Relaxed surfaces of TlHo2As3O12 (C2/c)

Miller indices refer to the conventional cell with roughly a = 7.0 Å, b = 11.1 Å, c = 11.1 Å, beta = 108.4°. A slab's termination, or an adsorbate's site, needn't be the most stable one. Unless it was free, the lattice is the bulk crystal's, which may come from another functional.

A (010) slab (12 As, 8 Ho, 48 O and 4 Tl atoms), relaxed in r2SCAN+rVV10:
72
Lattice="7.0001 0 0 -3.4981 10.4944 0 0 0 25.5414" pbc="T T F"
O 6.304 0.594 7.601
O -1.053 4.653 7.601
O 2.437 1.16 7.666
O 2.814 4.087 7.666
O -0.644 7.533 7.676
O 2.397 8.208 7.676
As 2.626 2.624 8.472
As -0.856 6.087 8.507
As 2.609 9.655 8.507
Tl -0.875 2.624 8.586
Ho 2.621 6.132 8.639
Ho -0.868 9.61 8.639
O 4.041 2.346 9.435
O 1.21 2.901 9.435
O 0.562 5.798 9.432
O 4.696 6.372 9.383
O -2.943 9.37 9.383
O 1.191 9.944 9.432
O 2.312 0.49 10.503
O 6.454 1.185 10.514
O -1.203 4.062 10.514
O 2.939 4.757 10.503
O 2.288 7.521 10.498
O -0.535 8.221 10.498
As 0.886 0.85 11.352
Ho 4.386 0.888 11.357
Ho 0.866 4.359 11.357
As 4.365 4.397 11.352
Tl -2.624 7.871 11.376
As 0.877 7.871 11.401
O 1.211 2.273 12.218
O 4.04 2.974 12.218
O 4.73 5.796 12.266
O 0.518 6.455 12.256
O 1.235 9.286 12.256
O -2.977 9.946 12.266
O 2.979 0.548 13.275
O 5.767 1.208 13.285
O -0.516 4.039 13.285
O 2.272 4.699 13.275
O 2.962 7.52 13.323
O -1.209 8.221 13.323
As -0.875 2.624 14.14
Tl 2.626 2.624 14.166
Ho -0.864 6.135 14.184
As 2.637 6.097 14.19
As -0.884 9.644 14.19
Ho 2.617 9.606 14.184
O 0.537 2.273 15.044
O 4.714 2.974 15.044
O 4.063 5.737 15.038
O 1.205 6.433 15.028
O 0.548 9.309 15.028
O -2.31 10.004 15.038
O 5.811 0.551 16.11
O -0.56 4.696 16.11
O -1.208 7.594 16.106
O 2.961 8.148 16.106
O 2.945 1.125 16.159
O 2.306 4.122 16.159
Ho 0.87 0.885 16.902
Ho 4.381 4.363 16.902
As 4.393 0.84 17.035
As 0.858 4.407 17.035
Tl 0.877 7.871 16.956
As -2.624 7.871 17.07
O 4.606 2.286 17.866
O 0.646 2.961 17.866
O 1.055 5.841 17.94
O 4.188 6.407 17.876
O -2.435 9.334 17.876
O 0.698 9.9 17.94

A (010) slab (12 As, 8 Ho, 48 O and 4 Tl atoms), relaxed in r2SCAN+rVV10:
72
Lattice="7.0001 0 0 -3.4981 10.4944 0 0 0 25.5163" pbc="T T F"
O 2.326 0.635 7.636
O 6.401 1.01 7.618
O -1.15 4.237 7.618
O 2.925 4.612 7.636
O 2.299 7.649 7.638
O -0.546 8.093 7.638
As 0.863 0.843 8.436
As 4.388 4.404 8.436
As 0.877 7.871 8.547
Ho 4.369 0.869 8.613
Ho 0.882 4.378 8.613
Tl -2.624 7.871 8.602
O 1.118 2.291 9.328
O 4.133 2.956 9.328
O 4.676 5.805 9.423
O 0.572 6.439 9.44
O 1.181 9.302 9.44
O -2.923 9.936 9.423
O 2.975 0.561 10.475
O 5.76 1.195 10.472
O -0.509 4.052 10.472
O 2.276 4.686 10.475
O 2.951 7.529 10.534
O -1.198 8.213 10.534
As -0.875 2.624 11.312
Tl 2.626 2.624 11.335
Ho -0.875 6.13 11.357
As 2.634 6.098 11.382
As -0.881 9.644 11.382
Ho 2.628 9.612 11.357
O 0.526 2.263 12.22
O 4.725 2.984 12.22
O 4.048 5.751 12.247
O 1.209 6.438 12.238
O 0.544 9.304 12.238
O -2.295 9.991 12.247
O 5.797 0.504 13.27
O 2.958 1.19 13.279
O 2.293 4.057 13.279
O -0.546 4.743 13.27
O -1.223 7.511 13.296
O 2.976 8.231 13.296
As 4.383 0.85 14.134
As 0.868 4.397 14.134
Ho 0.874 0.883 14.159
Ho 4.377 4.364 14.159
As -2.624 7.871 14.204
Tl 0.877 7.871 14.181
O 4.7 2.281 14.982
O 0.551 2.966 14.982
O 1.226 5.808 15.041
O 4.011 6.442 15.044
O -2.258 9.299 15.044
O 0.527 9.933 15.041
O 6.425 0.558 16.093
O 2.321 1.192 16.076
O 2.93 4.055 16.076
O -1.173 4.689 16.093
O -0.631 7.539 16.188
O 2.384 8.203 16.188
Tl -0.875 2.624 16.914
Ho 2.62 6.116 16.903
Ho -0.867 9.625 16.903
As 2.626 2.624 16.97
As -0.886 6.09 17.08
As 2.639 9.651 17.08
O 4.048 2.401 17.878
O 1.203 2.846 17.878
O 0.577 5.882 17.88
O 4.652 6.258 17.898
O -2.899 9.484 17.898
O 1.176 9.86 17.88

A (010) slab (18 As, 12 Ho, 72 O and 6 Tl atoms), relaxed in r2SCAN+rVV10 with the first 48 atoms held:
108
Lattice="7.0001 0 0 -3.4981 10.4944 0 0 0 31.1387" pbc="T T F"
O 1.215 2.278 12.227
O 4.036 2.969 12.227
O 4.732 5.782 12.274
O 0.516 6.461 12.264
O 1.237 9.28 12.264
O -2.979 9.96 12.274
O 2.981 0.535 13.267
O 5.765 1.214 13.277
O -0.514 4.033 13.277
O 2.27 4.713 13.267
O 2.966 7.525 13.314
O -1.213 8.216 13.314
As -0.875 2.624 14.145
Tl 2.626 2.624 14.163
Ho -0.869 6.124 14.173
As 2.637 6.106 14.183
As -0.884 9.636 14.183
Ho 2.622 9.618 14.173
O 1.216 6.451 15.045
O 0.537 9.291 15.045
O 0.523 2.264 15.057
O 4.728 2.983 15.057
O 4.042 5.753 15.06
O -2.289 9.988 15.06
O 5.791 0.506 16.079
O 2.965 1.203 16.093
O 2.286 4.044 16.093
O -0.54 4.741 16.079
O -1.226 7.511 16.082
O 2.979 8.231 16.082
Ho 0.88 0.877 16.966
As 4.386 0.859 16.955
As 0.865 4.388 16.955
Ho 4.371 4.37 16.966
As -2.624 7.871 16.994
Tl 0.877 7.871 16.976
O 4.715 2.278 17.825
O 0.536 2.969 17.825
O 1.232 5.782 17.871
O 4.016 6.461 17.861
O -2.263 9.28 17.861
O 0.521 9.96 17.871
O 6.481 0.535 18.865
O 2.265 1.214 18.875
O 2.987 4.033 18.875
O -1.23 4.713 18.865
O -0.534 7.525 18.911
O 2.287 8.216 18.911
O 6.304 0.593 7.607
O -1.053 4.655 7.607
O 2.436 1.161 7.669
O 2.815 4.086 7.669
O -0.645 7.534 7.681
O 2.398 8.207 7.681
As 2.626 2.624 8.476
As -0.857 6.088 8.513
As 2.61 9.653 8.513
Tl -0.875 2.624 8.59
Ho 2.622 6.13 8.644
Ho -0.869 9.612 8.644
O 4.04 2.344 9.439
O 1.211 2.903 9.439
O 0.562 5.8 9.437
O 4.696 6.373 9.39
O -2.943 9.369 9.39
O 1.191 9.942 9.437
O 2.311 0.494 10.506
O 6.457 1.19 10.516
O -1.206 4.057 10.516
O 2.94 4.753 10.506
O 2.289 7.518 10.501
O -0.536 8.223 10.501
As 0.888 0.858 11.357
Ho 4.387 0.886 11.361
Ho 0.864 4.361 11.361
As 4.363 4.389 11.357
Tl -2.624 7.871 11.38
As 0.877 7.871 11.403
As 2.626 2.624 19.736
Tl -0.875 2.624 19.759
As -0.861 6.105 19.782
Ho 2.638 6.133 19.777
Ho -0.885 9.609 19.777
As 2.614 9.636 19.782
O 4.038 2.271 20.638
O 1.213 2.976 20.638
O 0.562 5.741 20.633
O 4.708 6.437 20.622
O -2.955 9.304 20.622
O 1.191 10 20.633
O 2.311 0.553 21.702
O 6.445 1.126 21.749
O -1.194 4.122 21.749
O 2.94 4.695 21.702
O 2.291 7.591 21.699
O -0.538 8.15 21.699
Ho 4.371 0.882 22.495
Ho 0.88 4.365 22.495
Tl -2.624 7.871 22.548
As 0.892 0.841 22.626
As 4.359 4.406 22.626
As 0.877 7.871 22.662
O 1.104 2.287 23.458
O 4.147 2.96 23.458
O 4.555 5.84 23.532
O 0.687 6.408 23.47
O 1.066 9.334 23.47
O -2.802 9.902 23.532
